Relaxed structures from a DFT study of the reaction H* + H* → H2(g) (recombinative desorption) at the two atoms of one dimer (Ge-H and Sn-H) on H-covered Ge(001)-2×1

They can include metastable forms and reference structures, such as a clean host or a free molecule. Learned potentials proposed many of the starting structures, and made any amorphous part.

A slab (Ge111H48Sn), relaxed in r2SCAN+rVV10 with the first 64 atoms held:
160
Lattice="16.001 0 0 0 16.001 0 0 0 25" pbc="T T F"
H 2 0.829 6
H 6 0.829 6
H 10.001 0.829 6
H 14.001 0.829 6
H 2 3.171 6
H 6 3.171 6
H 10.001 3.171 6
H 14.001 3.171 6
H 2 4.829 6
H 6 4.829 6
H 10.001 4.829 6
H 14.001 4.829 6
H 2 7.171 6
H 6 7.171 6
H 10.001 7.171 6
H 14.001 7.171 6
H 2 8.83 6
H 6 8.83 6
H 10.001 8.83 6
H 14.001 8.83 6
H 2 11.172 6
H 6 11.172 6
H 10.001 11.172 6
H 14.001 11.172 6
H 2 12.83 6
H 6 12.83 6
H 10.001 12.83 6
H 14.001 12.83 6
H 2 15.172 6
H 6 15.172 6
H 10.001 15.172 6
H 14.001 15.172 6
Ge 2 2 7
Ge 6 2 7
Ge 10.001 2 7
Ge 14.001 2 7
Ge 2 6 7
Ge 6 6 7
Ge 10.001 6 7
Ge 14.001 6 7
Ge 2 10.001 7
Ge 6 10.001 7
Ge 10.001 10.001 7
Ge 14.001 10.001 7
Ge 2 14.001 7
Ge 6 14.001 7
Ge 10.001 14.001 7
Ge 14.001 14.001 7
Ge 0 2 8.414
Ge 4 2 8.414
Ge 8.001 2 8.414
Ge 12.001 2 8.414
Ge 0 6 8.414
Ge 4 6 8.414
Ge 8.001 6 8.414
Ge 12.001 6 8.414
Ge 0 10.001 8.414
Ge 4 10.001 8.414
Ge 8.001 10.001 8.414
Ge 12.001 10.001 8.414
Ge 0 14.001 8.414
Ge 4 14.001 8.414
Ge 8.001 14.001 8.414
Ge 12.001 14.001 8.414
Ge 4.03 0 9.821
Ge 7.965 0 9.819
Ge 12.032 0 9.821
Ge 15.97 0 9.821
Ge 4.03 3.999 9.82
Ge 7.971 4.001 9.823
Ge 12.028 4.001 9.825
Ge 15.972 3.999 9.819
Ge 4.034 8 9.822
Ge 7.975 8.001 9.829
Ge 12.032 8 9.825
Ge 15.968 8.001 9.825
Ge 4.03 12.002 9.82
Ge 7.971 12 9.823
Ge 12.028 11.999 9.825
Ge 15.972 12.003 9.819
Ge 1.999 0 11.148
Ge 9.996 0 11.14
Ge 2 3.999 11.148
Ge 2.001 8 11.148
Ge 2 12.001 11.148
Ge 9.998 4.01 11.16
Ge 10.007 8.001 11.163
Ge 9.998 11.991 11.16
Ge 5.998 0 11.318
Ge 14.003 0 11.317
Ge 5.998 3.997 11.314
Ge 14.004 3.994 11.312
Ge 6.002 8.001 11.323
Ge 13.998 8 11.327
Ge 5.998 12.004 11.314
Ge 14.004 12.007 11.312
Ge 1.999 2 12.511
Ge 9.996 1.997 12.506
Ge 2.002 6 12.51
Ge 10.006 6.007 12.539
Ge 2.002 10.001 12.51
Ge 10.006 9.994 12.539
Ge 1.999 14.001 12.512
Ge 9.996 14.004 12.506
Ge 5.997 1.999 12.779
Ge 14.001 1.997 12.779
Ge 5.997 5.993 12.777
Ge 14.012 5.986 12.776
Ge 5.997 10.008 12.777
Ge 14.012 10.014 12.775
Ge 5.997 14.002 12.779
Ge 14.001 14.003 12.779
Ge 0.117 2 14.071
Ge 3.881 1.999 14.07
Ge 8.115 1.998 14.067
Ge 11.879 1.977 14.061
Ge 11.911 5.933 14.078
Ge 0.122 5.998 14.07
Ge 3.883 5.998 14.07
Ge 8.104 5.998 14.08
Ge 0.122 10.003 14.07
Ge 3.883 10.002 14.07
Ge 8.104 10.003 14.08
Ge 11.911 10.067 14.078
Ge 0.117 14.001 14.071
Ge 3.881 14.001 14.07
Ge 8.115 14.004 14.067
Ge 11.879 14.023 14.061
Ge 0.752 0 15.332
Ge 3.247 0 15.332
Ge 8.748 0 15.331
Ge 11.242 0 15.331
Ge 0.754 3.999 15.333
Ge 3.249 3.999 15.332
Ge 8.751 3.993 15.333
Ge 11.247 3.954 15.329
Ge 0.753 8 15.329
Ge 3.249 8 15.329
Ge 0.754 12.002 15.333
Ge 3.249 12.001 15.332
Ge 8.75 12.009 15.332
Ge 11.246 12.047 15.329
Ge 8.607 8.001 15.39
Sn 11.271 8 15.542
H 0.216 -0.001 16.774
H 3.784 0.001 16.774
H 8.211 -0.001 16.773
H 11.785 0 16.77
H 0.217 4 16.775
H 3.785 3.999 16.774
H 8.221 3.984 16.777
H 11.785 3.961 16.77
H 0.217 8 16.771
H 3.783 8.001 16.772
H 7.922 8 16.767
H 0.217 12 16.775
H 3.786 12.002 16.774
H 8.22 12.017 16.777
H 11.784 12.041 16.771
H 11.88 8 17.151
